Relaxed crystal structures

CaPd5 (P6/mmm), relaxed in r2SCAN:
{"group": "P6/mmm", "cell": {"a": 5.298, "c": 4.417}, "sites": [["Ca", "1a", 0, 0, 0], ["Pd", "2c", "1/3", "2/3", 0], ["Pd", "3g", 0.5, 0, 0.5]]}

BaPd5 (P6/mmm), relaxed in r2SCAN:
{"group": "P6/mmm", "cell": {"a": 5.547, "c": 4.354}, "sites": [["Ba", "1a", 0, 0, 0], ["Pd", "2c", "1/3", "2/3", 0], ["Pd", "3g", 0.5, 0, 0.5]]}

HfBe5 (P6/mmm), relaxed in r2SCAN:
{"group": "P6/mmm", "cell": {"a": 4.52, "c": 3.432}, "sites": [["Hf", "1a", 0, 0, 0], ["Be", "2c", "1/3", "2/3", 0], ["Be", "3g", 0.5, 0, 0.5]]}
